Relaxed structures from a DFT study of Sn at the coincidence interface of Cu(111) with Ru(0001)

They can include metastable forms and reference structures, such as a clean host or a free molecule. Learned potentials proposed many of the starting structures, and made any amorphous part.

A periodic cell (Cu90Ru48Sn), relaxed in r2SCAN with the first 25 atoms held:
139
Lattice="8.8487 2.1895 0 -6.3205 6.5684 0 0 0 23.3596" pbc="T T T"
Ru 1.865 1.82 19.224
Ru -0.64 2.51 19.224
Ru 6.286 2.876 19.211
Ru 3.736 3.631 19.201
Ru 1.248 4.398 19.211
Ru -1.245 5.075 19.206
Ru 5.706 5.415 19.201
Ru -3.764 5.81 19.211
Ru 3.176 6.228 19.201
Ru -6.305 6.564 19.224
Ru 0.625 6.946 19.206
Ru -1.931 7.631 19.206
Cu 0.414 1.442 21.442
Cu 3.009 1.428 21.478
Cu 5.542 1.465 21.459
Cu 1.751 3.516 21.503
Cu -0.872 3.696 21.478
Cu 6.797 3.752 21.503
Cu 0.398 5.747 21.459
Cu -4.779 5.815 21.503
Cu -2.171 5.871 21.459
Cu 1.633 7.959 21.478
Cu 4.341 3.645 21.597
Cu -3.459 3.742 21.597
Cu 2.886 5.696 21.597
Cu 1.692 0.727 0.171
Cu -2.111 2.913 0.213
Cu 0.403 2.885 0.171
Cu 2.972 2.89 0.216
Cu 5.533 2.883 0.224
Cu 8.028 2.879 0.168
Cu 1.654 5.042 0.227
Cu -3.385 5.134 0.227
Cu -0.867 5.091 0.183
Cu 0.431 7.244 0.182
Cu -2.082 7.293 0.183
Cu 2.941 7.257 0.214
Cu 4.216 5.083 0.272
Cu -0.831 2.142 2.246
Cu 6.776 2.14 2.249
Cu -5.871 6.539 2.247
Cu -0.826 6.533 2.241
Cu 1.693 2.163 2.254
Cu 4.237 2.16 2.26
Cu -2.099 4.347 2.257
Cu 0.416 4.332 2.255
Cu 2.954 4.341 2.283
Cu 5.498 4.337 2.277
Cu 1.703 6.524 2.258
Cu 4.231 6.545 2.28
Cu -3.35 6.56 2.256
Cu 0.45 1.418 4.321
Cu 2.974 1.428 4.319
Cu 5.508 1.411 4.296
Cu -3.342 3.602 4.317
Cu -0.82 3.591 4.309
Cu 1.702 3.608 4.329
Cu 4.235 3.606 4.324
Cu 6.772 3.592 4.312
Cu -4.597 5.809 4.316
Cu -2.076 5.795 4.298
Cu 0.452 5.791 4.298
Cu 2.979 5.801 4.324
Cu 1.726 7.988 4.304
Cu -0.788 5.046 6.335
Cu -2.07 7.242 6.349
Cu 0.476 7.251 6.334
Cu 1.732 0.692 6.395
Cu -2.066 2.845 6.365
Cu 0.456 2.864 6.4
Cu 2.973 2.878 6.391
Cu 5.506 2.85 6.354
Cu 8.052 2.87 6.382
Cu -3.32 5.056 6.357
Cu 1.731 5.067 6.376
Cu 4.25 5.056 6.373
Cu 3.005 7.269 6.363
Cu -0.77 6.506 8.344
Cu 4.219 2.115 8.411
Cu 6.783 2.122 8.4
Cu -2.007 4.306 8.364
Cu 0.497 4.328 8.436
Cu 5.51 4.263 8.393
Cu -3.313 6.493 8.434
Cu 1.766 6.547 8.4
Cu 4.255 6.524 8.399
Cu -0.789 2.115 8.485
Cu 1.726 2.138 8.496
Cu 2.994 4.336 8.466
Cu -5.838 6.531 8.464
Cu 5.443 1.354 10.396
Cu -1.892 5.74 10.417
Cu 0.558 5.876 10.417
Cu 2.957 1.254 10.537
Cu 6.727 3.488 10.533
Cu -4.633 5.767 10.547
Cu 1.681 8.057 10.498
Cu 0.462 1.405 10.593
Sn -3.265 3.536 10.573
Cu 4.181 3.462 10.558
Cu -0.6 3.615 10.556
Cu 1.804 3.606 10.559
Cu 2.954 5.859 10.559
Ru 1.473 0.368 12.822
Ru 3.38 2.193 12.83
Ru 0.816 2.885 12.817
Ru 7.824 3.246 12.822
Ru 5.285 3.987 12.845
Ru 2.725 4.689 12.832
Ru 0.179 5.423 12.833
Ru -2.35 6.228 12.833
Ru 2.107 7.242 12.832
Ru -0.39 8.013 12.831
Ru -1.692 3.637 12.865
Ru 4.587 6.575 12.873
Ru 1.892 1.811 14.95
Ru 6.318 2.901 14.943
Ru 1.257 4.36 14.937
Ru -1.28 5.094 14.932
Ru 0.628 6.911 14.919
Ru -1.901 7.652 14.919
Ru 2.525 8.734 14.947
Ru -0.642 2.529 14.952
Ru 3.786 3.639 14.96
Ru 5.674 5.452 14.971
Ru -3.8 5.826 14.959
Ru 3.15 6.177 14.974
Ru 3.364 2.169 17.1
Ru 0.833 2.906 17.1
Ru 7.786 3.259 17.104
Ru -1.688 3.63 17.103
Ru 5.257 3.985 17.12
Ru 2.726 4.731 17.12
Ru 0.2 5.462 17.078
Ru -2.314 6.188 17.083
Ru 4.637 6.551 17.121
Ru -4.847 6.917 17.103
Ru 2.097 7.282 17.102
Ru -0.43 8.002 17.079

A periodic cell (Cu90Ru48Sn), relaxed in r2SCAN with the first 25 atoms held:
139
Lattice="8.8487 2.1895 0 -6.3205 6.5684 0 0 0 23.3596" pbc="T T T"
Ru 1.865 1.82 19.224
Ru -0.64 2.51 19.224
Ru 6.286 2.876 19.211
Ru 3.736 3.631 19.201
Ru 1.248 4.398 19.211
Ru -1.245 5.075 19.206
Ru 5.706 5.415 19.201
Ru -3.764 5.81 19.211
Ru 3.176 6.228 19.201
Ru -6.305 6.564 19.224
Ru 0.625 6.946 19.206
Ru -1.931 7.631 19.206
Cu 0.414 1.442 21.442
Cu 3.009 1.428 21.478
Cu 5.542 1.465 21.459
Cu 1.751 3.516 21.503
Cu -0.872 3.696 21.478
Cu 6.797 3.752 21.503
Cu 0.398 5.747 21.459
Cu -4.779 5.815 21.503
Cu -2.171 5.871 21.459
Cu 1.633 7.959 21.478
Cu 4.341 3.645 21.597
Cu -3.459 3.742 21.597
Cu 2.886 5.696 21.597
Cu 1.693 0.735 0.167
Cu -2.11 2.921 0.214
Cu 0.403 2.894 0.171
Cu 2.973 2.898 0.214
Cu 5.535 2.892 0.224
Cu 8.028 2.888 0.168
Cu 1.652 5.05 0.229
Cu -3.384 5.141 0.225
Cu -0.867 5.099 0.185
Cu -2.081 7.3 0.182
Cu 0.432 7.251 0.183
Cu 2.94 7.264 0.214
Cu 4.217 5.09 0.272
Cu -0.831 2.16 2.248
Cu 1.694 2.178 2.246
Cu 6.778 2.157 2.25
Cu -0.824 6.547 2.245
Cu -5.871 6.553 2.242
Cu -3.349 6.572 2.25
Cu 4.24 2.175 2.256
Cu 0.414 4.348 2.261
Cu -2.101 4.362 2.261
Cu 2.955 4.354 2.281
Cu 5.499 4.352 2.277
Cu 1.701 6.538 2.261
Cu 4.231 6.556 2.278
Cu 0.452 1.441 4.311
Cu 2.978 1.447 4.304
Cu 5.515 1.438 4.298
Cu -3.344 3.622 4.323
Cu -0.825 3.618 4.321
Cu 1.7 3.627 4.325
Cu 4.237 3.624 4.319
Cu 6.773 3.621 4.315
Cu -4.597 5.826 4.305
Cu -2.076 5.818 4.301
Cu 0.449 5.814 4.311
Cu 2.977 5.817 4.322
Cu 1.729 8.009 4.302
Cu -2.054 7.282 6.337
Cu 0.482 7.285 6.346
Cu 1.735 0.717 6.366
Cu -2.075 2.88 6.388
Cu 0.448 2.896 6.394
Cu 2.972 2.9 6.373
Cu 5.513 2.895 6.362
Cu 8.05 2.905 6.367
Cu -3.317 5.08 6.356
Cu -0.801 5.078 6.363
Cu 1.723 5.09 6.381
Cu 4.248 5.069 6.373
Cu 3.01 7.284 6.356
Cu 4.233 2.179 8.396
Cu 6.776 2.181 8.405
Cu -2.031 4.316 8.431
Cu 0.482 4.366 8.448
Cu -3.268 6.548 8.374
Cu -0.76 6.55 8.366
Cu 4.288 6.498 8.384
Cu -5.865 6.574 8.403
Cu 1.771 6.576 8.41
Cu -0.803 2.158 8.483
Cu 1.716 2.18 8.46
Cu 5.508 4.334 8.458
Cu 2.988 4.356 8.454
Cu 5.434 1.429 10.399
Cu -1.85 5.727 10.44
Cu 0.581 5.908 10.435
Cu 2.999 1.401 10.489
Cu -0.653 3.629 10.544
Cu 6.725 3.627 10.541
Cu 3.009 5.788 10.549
Cu 1.604 8.116 10.508
Cu 0.441 1.473 10.592
Cu -3.217 3.528 10.581
Cu 1.784 3.637 10.554
Cu 4.209 3.587 10.553
Sn -4.541 5.752 10.554
Ru 3.388 2.2 12.837
Ru 0.819 2.888 12.82
Ru 7.812 3.244 12.818
Ru -1.713 3.628 12.832
Ru 5.293 4.002 12.828
Ru 2.727 4.686 12.836
Ru 0.175 5.415 12.834
Ru -2.339 6.217 12.841
Ru 2.097 7.231 12.829
Ru -0.39 8.001 12.832
Ru 1.466 0.391 12.867
Ru 4.613 6.527 12.863
Ru -0.645 2.53 14.944
Ru 6.314 2.899 14.936
Ru 1.257 4.358 14.944
Ru -1.283 5.085 14.925
Ru 0.63 6.906 14.919
Ru -1.902 7.65 14.921
Ru 1.894 1.819 14.959
Ru 3.789 3.637 14.962
Ru 5.678 5.446 14.971
Ru -3.801 5.815 14.956
Ru 3.154 6.174 14.971
Ru 2.519 8.73 14.952
Ru 3.366 2.167 17.103
Ru 0.832 2.905 17.1
Ru 7.785 3.258 17.102
Ru -1.688 3.628 17.103
Ru 5.257 3.983 17.12
Ru 2.726 4.73 17.119
Ru 0.198 5.46 17.076
Ru -2.315 6.186 17.081
Ru 4.638 6.548 17.122
Ru -4.847 6.915 17.104
Ru 2.097 7.28 17.103
Ru -0.431 8 17.079

A periodic cell (Cu90Ru48Sn), relaxed in r2SCAN with the first 25 atoms held:
139
Lattice="8.8487 2.1895 0 -6.3205 6.5684 0 0 0 23.3596" pbc="T T T"
Ru 1.865 1.82 19.224
Ru -0.64 2.51 19.224
Ru 6.286 2.876 19.211
Ru 3.736 3.631 19.201
Ru 1.248 4.398 19.211
Ru -1.245 5.075 19.206
Ru 5.706 5.415 19.201
Ru -3.764 5.81 19.211
Ru 3.176 6.228 19.201
Ru -6.305 6.564 19.224
Ru 0.625 6.946 19.206
Ru -1.931 7.631 19.206
Cu 0.414 1.442 21.442
Cu 3.009 1.428 21.478
Cu 5.542 1.465 21.459
Cu 1.751 3.516 21.503
Cu -0.872 3.696 21.478
Cu 6.797 3.752 21.503
Cu 0.398 5.747 21.459
Cu -4.779 5.815 21.503
Cu -2.171 5.871 21.459
Cu 1.633 7.959 21.478
Cu 4.341 3.645 21.597
Cu -3.459 3.742 21.597
Cu 2.886 5.696 21.597
Cu 1.689 0.744 0.167
Cu -2.115 2.931 0.215
Cu 0.399 2.903 0.169
Cu 2.969 2.909 0.214
Cu 5.53 2.902 0.225
Cu 8.024 2.897 0.168
Cu -3.389 5.15 0.226
Cu -0.873 5.109 0.185
Cu 1.648 5.059 0.227
Cu -2.086 7.31 0.183
Cu 0.426 7.262 0.183
Cu 2.936 7.272 0.212
Cu 4.213 5.1 0.272
Cu -0.839 2.178 2.245
Cu 1.686 2.196 2.243
Cu 6.769 2.176 2.25
Cu -5.878 6.569 2.241
Cu -0.836 6.568 2.244
Cu 4.23 2.196 2.256
Cu -2.11 4.382 2.266
Cu 0.403 4.367 2.255
Cu 2.946 4.374 2.279
Cu 5.491 4.374 2.28
Cu -3.359 6.591 2.253
Cu 1.693 6.556 2.257
Cu 4.223 6.574 2.281
Cu 0.441 1.464 4.304
Cu 2.966 1.48 4.306
Cu 5.499 1.469 4.296
Cu -0.837 3.643 4.317
Cu 6.763 3.647 4.315
Cu -3.356 3.653 4.333
Cu 1.686 3.655 4.314
Cu 4.224 3.661 4.321
Cu -2.09 5.849 4.309
Cu 0.432 5.84 4.301
Cu 2.964 5.846 4.322
Cu -4.608 5.853 4.312
Cu 1.716 8.032 4.298
Cu -2.077 7.323 6.349
Cu 0.456 7.316 6.332
Cu 1.73 0.757 6.365
Cu -2.088 2.912 6.388
Cu 0.436 2.921 6.377
Cu 5.486 2.941 6.355
Cu 8.043 2.929 6.366
Cu 2.956 2.951 6.37
Cu -3.334 5.12 6.378
Cu -0.819 5.11 6.357
Cu 1.704 5.12 6.361
Cu 4.23 5.127 6.392
Cu 2.997 7.321 6.362
Cu 4.193 2.232 8.402
Cu 6.719 2.235 8.36
Cu -2.058 4.357 8.428
Cu 0.462 4.389 8.418
Cu -5.801 6.614 8.409
Cu -3.308 6.578 8.418
Cu -0.805 6.587 8.364
Cu 1.747 6.591 8.366
Cu -0.814 2.2 8.466
Cu 1.712 2.23 8.453
Cu 2.97 4.424 8.463
Cu 5.479 4.396 8.462
Cu 4.275 6.584 8.455
Cu 5.323 1.482 10.421
Cu -1.971 5.778 10.423
Cu 0.497 5.886 10.402
Cu 2.916 1.384 10.495
Cu -0.688 3.695 10.529
Cu -4.48 5.798 10.538
Sn 1.659 8.174 10.541
Cu 0.501 1.563 10.576
Cu -3.282 3.664 10.562
Cu 1.764 3.716 10.552
Cu 4.171 3.652 10.558
Cu 6.684 3.791 10.556
Cu 3.047 5.888 10.579
Ru 1.473 0.365 12.814
Ru 3.395 2.185 12.822
Ru 0.825 2.889 12.818
Ru 7.816 3.26 12.834
Ru -1.719 3.622 12.825
Ru 5.29 3.999 12.832
Ru 2.74 4.684 12.837
Ru 0.179 5.402 12.836
Ru -2.351 6.208 12.833
Ru 4.612 6.549 12.836
Ru 2.118 7.209 12.891
Ru -0.402 7.987 12.854
Ru 1.892 1.804 14.937
Ru -0.641 2.532 14.945
Ru 6.314 2.897 14.941
Ru 1.262 4.354 14.946
Ru -1.281 5.082 14.921
Ru -3.804 5.813 14.942
Ru 0.625 6.896 14.943
Ru -1.902 7.645 14.919
Ru 3.789 3.629 14.959
Ru 5.676 5.445 14.959
Ru 3.169 6.164 14.99
Ru 2.53 8.729 14.955
Ru 3.363 2.164 17.1
Ru 0.834 2.9 17.099
Ru 7.786 3.257 17.101
Ru -1.688 3.626 17.098
Ru 5.257 3.982 17.119
Ru 2.727 4.725 17.121
Ru 0.197 5.455 17.081
Ru -2.316 6.182 17.079
Ru 4.643 6.548 17.124
Ru -4.844 6.913 17.103
Ru 2.099 7.278 17.105
Ru -0.432 7.999 17.083

A periodic cell (Cu90Ru48Sn), relaxed in r2SCAN with the first 25 atoms held:
139
Lattice="8.8487 2.1895 0 -6.3205 6.5684 0 0 0 23.3596" pbc="T T T"
Ru 1.865 1.82 19.224
Ru -0.64 2.51 19.224
Ru 6.286 2.876 19.211
Ru 3.736 3.631 19.201
Ru 1.248 4.398 19.211
Ru -1.245 5.075 19.206
Ru 5.706 5.415 19.201
Ru -3.764 5.81 19.211
Ru 3.176 6.228 19.201
Ru -6.305 6.564 19.224
Ru 0.625 6.946 19.206
Ru -1.931 7.631 19.206
Cu 0.414 1.442 21.442
Cu 3.009 1.428 21.478
Cu 5.542 1.465 21.459
Cu 1.751 3.516 21.503
Cu -0.872 3.696 21.478
Cu 6.797 3.752 21.503
Cu 0.398 5.747 21.459
Cu -4.779 5.815 21.503
Cu -2.171 5.871 21.459
Cu 1.633 7.959 21.478
Cu 4.341 3.645 21.597
Cu -3.459 3.742 21.597
Cu 2.886 5.696 21.597
Cu 1.702 0.721 0.169
Cu -2.103 2.907 0.214
Cu 0.412 2.879 0.169
Cu 2.981 2.885 0.215
Cu 5.542 2.878 0.222
Cu 8.037 2.873 0.166
Cu 1.663 5.035 0.228
Cu -3.376 5.128 0.228
Cu -0.859 5.085 0.184
Cu 0.441 7.237 0.181
Cu -2.073 7.287 0.182
Cu 2.95 7.25 0.214
Cu 4.224 5.077 0.274
Cu -0.814 2.131 2.243
Cu 6.795 2.128 2.245
Cu 1.711 2.153 2.249
Cu -5.853 6.527 2.244
Cu -0.808 6.52 2.24
Cu 4.256 2.15 2.259
Cu -2.085 4.336 2.259
Cu 0.431 4.32 2.255
Cu 2.973 4.329 2.287
Cu 5.515 4.326 2.278
Cu -3.333 6.549 2.254
Cu 1.721 6.509 2.259
Cu 4.246 6.532 2.284
Cu 0.477 1.404 4.31
Cu 3.002 1.415 4.312
Cu 5.537 1.395 4.293
Cu -3.32 3.584 4.324
Cu -0.799 3.575 4.308
Cu 1.725 3.591 4.329
Cu 4.263 3.589 4.33
Cu 6.798 3.573 4.307
Cu -4.571 5.793 4.314
Cu -2.053 5.78 4.297
Cu 0.474 5.771 4.3
Cu 3.004 5.781 4.334
Cu 1.756 7.965 4.298
Cu -0.768 5.02 6.343
Cu -2.033 7.228 6.341
Cu 0.517 7.229 6.328
Cu 1.765 0.678 6.375
Cu -2.04 2.808 6.362
Cu 0.482 2.846 6.392
Cu 5.542 2.833 6.36
Cu 8.096 2.84 6.361
Cu 3.003 2.863 6.389
Cu -3.288 5.029 6.36
Cu 1.755 5.044 6.386
Cu 4.283 5.034 6.397
Cu 3.053 7.239 6.371
Cu -0.705 6.497 8.328
Cu 4.256 2.111 8.405
Cu 6.837 2.117 8.382
Cu -2.007 4.202 8.365
Cu 0.529 4.294 8.447
Cu 5.539 4.255 8.448
Cu -5.784 6.497 8.446
Cu -3.292 6.481 8.39
Cu 1.829 6.526 8.403
Cu -0.751 2.066 8.458
Cu 1.759 2.118 8.482
Cu 3.029 4.32 8.476
Cu 4.33 6.475 8.456
Cu 5.546 1.415 10.369
Cu 0.724 5.835 10.444
Cu 2.995 1.276 10.526
Cu -0.587 3.43 10.543
Cu 6.765 3.562 10.523
Sn -1.876 5.601 10.502
Cu -4.589 5.71 10.543
Cu 1.73 8.063 10.481
Cu 0.534 1.341 10.58
Cu -3.294 3.43 10.571
Cu 4.239 3.492 10.555
Cu 1.847 3.567 10.562
Cu 3.107 5.803 10.561
Ru 3.374 2.206 12.837
Ru 0.817 2.883 12.815
Ru 7.818 3.254 12.808
Ru -1.722 3.639 12.83
Ru 5.288 4.008 12.824
Ru 2.721 4.694 12.828
Ru 0.176 5.427 12.848
Ru 4.599 6.552 12.829
Ru -4.858 6.926 12.824
Ru 2.1 7.236 12.816
Ru -0.402 8.023 12.844
Ru -2.369 6.242 12.918
Ru 1.885 1.812 14.947
Ru -0.648 2.535 14.938
Ru 6.313 2.906 14.933
Ru 1.252 4.358 14.933
Ru 0.625 6.912 14.918
Ru 2.518 8.735 14.937
Ru 4.419 1.102 14.953
Ru 3.785 3.644 14.956
Ru -1.284 5.087 14.951
Ru 5.671 5.455 14.964
Ru -3.82 5.815 14.975
Ru 3.155 6.182 14.953
Ru 3.358 2.174 17.102
Ru 0.83 2.907 17.099
Ru 7.785 3.26 17.1
Ru -1.691 3.627 17.104
Ru 5.255 3.986 17.118
Ru 2.723 4.734 17.114
Ru 0.2 5.464 17.079
Ru -2.319 6.189 17.086
Ru 4.635 6.547 17.124
Ru -4.852 6.918 17.104
Ru 2.097 7.283 17.099
Ru -0.427 8.005 17.085

A periodic cell (Cu90Ru48Sn), relaxed in r2SCAN with the first 25 atoms held:
139
Lattice="8.8487 2.1895 0 -6.3205 6.5684 0 0 0 23.3596" pbc="T T T"
Ru 1.865 1.82 19.224
Ru -0.64 2.51 19.224
Ru 6.286 2.876 19.211
Ru 3.736 3.631 19.201
Ru 1.248 4.398 19.211
Ru -1.245 5.075 19.206
Ru 5.706 5.415 19.201
Ru -3.764 5.81 19.211
Ru 3.176 6.228 19.201
Ru -6.305 6.564 19.224
Ru 0.625 6.946 19.206
Ru -1.931 7.631 19.206
Cu 0.414 1.442 21.442
Cu 3.009 1.428 21.478
Cu 5.542 1.465 21.459
Cu 1.751 3.516 21.503
Cu -0.872 3.696 21.478
Cu 6.797 3.752 21.503
Cu 0.398 5.747 21.459
Cu -4.779 5.815 21.503
Cu -2.171 5.871 21.459
Cu 1.633 7.959 21.478
Cu 4.341 3.645 21.597
Cu -3.459 3.742 21.597
Cu 2.886 5.696 21.597
Cu 1.687 0.737 0.167
Cu -2.117 2.925 0.213
Cu 0.398 2.897 0.167
Cu 2.969 2.902 0.213
Cu 5.529 2.895 0.225
Cu 8.022 2.89 0.168
Cu -3.391 5.144 0.225
Cu -0.874 5.104 0.185
Cu 1.647 5.054 0.227
Cu -2.087 7.303 0.185
Cu 0.425 7.255 0.185
Cu 2.934 7.266 0.213
Cu 4.212 5.094 0.271
Cu -0.842 2.166 2.241
Cu 1.684 2.184 2.241
Cu -5.883 6.557 2.241
Cu -0.837 6.555 2.25
Cu 4.23 2.182 2.259
Cu 6.767 2.162 2.252
Cu -2.113 4.371 2.261
Cu 0.403 4.355 2.254
Cu 2.946 4.361 2.278
Cu 5.489 4.361 2.278
Cu 1.691 6.543 2.261
Cu -3.363 6.579 2.253
Cu 4.22 6.563 2.279
Cu 0.435 1.448 4.298
Cu 5.497 1.448 4.306
Cu 2.96 1.459 4.305
Cu -3.361 3.636 4.324
Cu -0.84 3.629 4.308
Cu 1.688 3.637 4.312
Cu 4.226 3.64 4.322
Cu 6.759 3.629 4.312
Cu -4.617 5.835 4.312
Cu -2.098 5.831 4.308
Cu 0.431 5.821 4.308
Cu 2.963 5.825 4.323
Cu 1.71 8.012 4.306
Cu 1.711 0.729 6.362
Cu -2.098 2.898 6.369
Cu 0.434 2.908 6.363
Cu 2.965 2.926 6.365
Cu 5.498 2.91 6.368
Cu 8.035 2.904 6.362
Cu -3.35 5.096 6.371
Cu -0.829 5.091 6.355
Cu 1.705 5.1 6.371
Cu 4.233 5.099 6.389
Cu -2.087 7.298 6.353
Cu 0.454 7.287 6.352
Cu 2.987 7.284 6.367
Cu -0.851 2.187 8.409
Cu 1.733 2.21 8.406
Cu 4.211 2.197 8.409
Cu 6.751 2.183 8.405
Cu -2.079 4.338 8.419
Cu 0.455 4.389 8.414
Cu -5.856 6.528 8.407
Cu -3.331 6.541 8.408
Cu -0.812 6.561 8.37
Cu 1.741 6.578 8.416
Cu 2.974 4.397 8.461
Cu 5.48 4.359 8.46
Cu 4.263 6.546 8.462
Cu 5.405 1.443 10.409
Cu -1.994 5.755 10.42
Cu 0.498 5.937 10.426
Cu 3.022 1.315 10.497
Cu 6.637 3.633 10.549
Cu -0.719 3.744 10.515
Cu 1.581 8.06 10.506
Sn 0.449 1.45 10.589
Cu -3.283 3.589 10.568
Cu 4.154 3.618 10.563
Cu 1.758 3.757 10.552
Cu -4.517 5.729 10.553
Cu 3.001 5.913 10.571
Ru 3.393 2.194 12.828
Ru -1.723 3.627 12.829
Ru 5.288 3.999 12.832
Ru 2.738 4.696 12.832
Ru 0.186 5.414 12.834
Ru -2.344 6.207 12.835
Ru 4.612 6.553 12.834
Ru 2.115 7.233 12.828
Ru -0.388 8 12.834
Ru 0.827 2.912 12.855
Ru 7.788 3.233 12.851
Ru -4.828 6.91 12.858
Ru 1.898 1.808 14.95
Ru -0.646 2.532 14.95
Ru 6.31 2.897 14.948
Ru -1.277 5.082 14.92
Ru 0.633 6.906 14.92
Ru -1.901 7.647 14.917
Ru 3.788 3.634 14.961
Ru 1.265 4.361 14.953
Ru 5.676 5.447 14.964
Ru -3.796 5.809 14.956
Ru 3.163 6.177 14.967
Ru 2.526 8.725 14.951
Ru 3.365 2.166 17.102
Ru 0.834 2.903 17.102
Ru 7.787 3.257 17.103
Ru -1.688 3.628 17.102
Ru 5.257 3.984 17.12
Ru 2.729 4.731 17.12
Ru 0.199 5.46 17.077
Ru -2.312 6.185 17.08
Ru 4.639 6.547 17.122
Ru -4.845 6.913 17.105
Ru 2.098 7.279 17.103
Ru -0.43 7.997 17.08

A periodic cell (Cu90Ru48Sn), relaxed in r2SCAN with the first 25 atoms held:
139
Lattice="8.8487 2.1895 0 -6.3205 6.5684 0 0 0 23.3596" pbc="T T T"
Ru 1.865 1.82 19.224
Ru -0.64 2.51 19.224
Ru 6.286 2.876 19.211
Ru 3.736 3.631 19.201
Ru 1.248 4.398 19.211
Ru -1.245 5.075 19.206
Ru 5.706 5.415 19.201
Ru -3.764 5.81 19.211
Ru 3.176 6.228 19.201
Ru -6.305 6.564 19.224
Ru 0.625 6.946 19.206
Ru -1.931 7.631 19.206
Cu 0.414 1.442 21.442
Cu 3.009 1.428 21.478
Cu 5.542 1.465 21.459
Cu 1.751 3.516 21.503
Cu -0.872 3.696 21.478
Cu 6.797 3.752 21.503
Cu 0.398 5.747 21.459
Cu -4.779 5.815 21.503
Cu -2.171 5.871 21.459
Cu 1.633 7.959 21.478
Cu 4.341 3.645 21.597
Cu -3.459 3.742 21.597
Cu 2.886 5.696 21.597
Cu 1.685 0.738 0.165
Cu -2.119 2.927 0.215
Cu 0.395 2.898 0.168
Cu 2.965 2.902 0.212
Cu 5.526 2.897 0.224
Cu 8.019 2.892 0.167
Cu -3.394 5.144 0.225
Cu -0.877 5.103 0.188
Cu 1.643 5.054 0.227
Cu -2.089 7.304 0.183
Cu 0.422 7.256 0.183
Cu 2.93 7.267 0.211
Cu 4.208 5.094 0.27
Cu -0.847 2.171 2.244
Cu 1.678 2.185 2.239
Cu 6.761 2.168 2.249
Cu -5.888 6.561 2.235
Cu -3.366 6.58 2.25
Cu -0.842 6.558 2.249
Cu 4.226 2.186 2.255
Cu -2.12 4.374 2.266
Cu 0.396 4.356 2.259
Cu 2.937 4.361 2.277
Cu 5.481 4.366 2.277
Cu 1.683 6.546 2.257
Cu 4.211 6.564 2.276
Cu 0.426 1.454 4.297
Cu 2.964 1.467 4.296
Cu 5.494 1.456 4.303
Cu -3.374 3.644 4.33
Cu -0.851 3.634 4.322
Cu 1.676 3.634 4.318
Cu 4.215 3.644 4.322
Cu 6.743 3.643 4.307
Cu -4.622 5.84 4.303
Cu -2.101 5.838 4.312
Cu 0.423 5.825 4.311
Cu 2.95 5.821 4.315
Cu 1.702 8.018 4.295
Cu 1.732 0.757 6.329
Cu 7.989 2.93 6.332
Cu 2.976 7.263 6.329
Cu -2.114 2.907 6.388
Cu 0.413 2.918 6.386
Cu 2.949 2.932 6.373
Cu 5.478 2.919 6.371
Cu -3.348 5.104 6.374
Cu -0.837 5.099 6.368
Cu 1.688 5.093 6.374
Cu 4.219 5.098 6.39
Cu -2.084 7.309 6.353
Cu 0.439 7.293 6.351
Cu 4.176 2.211 8.419
Cu 6.671 2.19 8.446
Cu -2.079 4.346 8.435
Cu 0.432 4.397 8.45
Cu 1.694 6.531 8.421
Cu -3.267 6.557 8.434
Cu -0.818 6.569 8.387
Cu -0.875 2.237 8.491
Cu 1.708 2.281 8.482
Cu 2.96 4.406 8.472
Cu 5.469 4.354 8.471
Cu 4.292 6.5 8.482
Sn -5.861 6.571 8.512
Cu 5.32 1.456 10.44
Cu -1.999 5.74 10.44
Cu 2.881 1.358 10.524
Cu -0.7 3.677 10.546
Cu 0.477 5.966 10.452
Cu -3.29 3.595 10.582
Cu 4.14 3.637 10.569
Cu 1.73 3.723 10.566
Cu 6.672 3.675 10.569
Cu -4.523 5.745 10.629
Cu 2.975 5.922 10.589
Cu 1.547 8.142 10.614
Cu 0.416 1.498 10.657
Ru 1.468 0.368 12.838
Ru 3.397 2.189 12.829
Ru 0.825 2.882 12.827
Ru 7.814 3.242 12.829
Ru -1.718 3.624 12.834
Ru 5.29 4.001 12.834
Ru 2.737 4.69 12.837
Ru 0.186 5.405 12.839
Ru -2.348 6.212 12.838
Ru 4.608 6.549 12.845
Ru 2.118 7.232 12.849
Ru -0.375 7.998 12.836
Ru 1.896 1.808 14.948
Ru -0.641 2.53 14.947
Ru 6.315 2.896 14.943
Ru 1.264 4.356 14.948
Ru -1.278 5.083 14.921
Ru -3.798 5.813 14.948
Ru 0.632 6.902 14.929
Ru -1.898 7.646 14.92
Ru 3.79 3.632 14.961
Ru 5.678 5.444 14.967
Ru 3.164 6.172 14.975
Ru 2.527 8.729 14.951
Ru 3.366 2.165 17.102
Ru 0.834 2.902 17.1
Ru 7.787 3.257 17.101
Ru -1.688 3.627 17.101
Ru 5.258 3.983 17.119
Ru 2.728 4.728 17.12
Ru 0.199 5.457 17.079
Ru -2.313 6.184 17.081
Ru 4.64 6.548 17.121
Ru -4.844 6.913 17.104
Ru 2.099 7.279 17.102
Ru -0.43 7.998 17.08
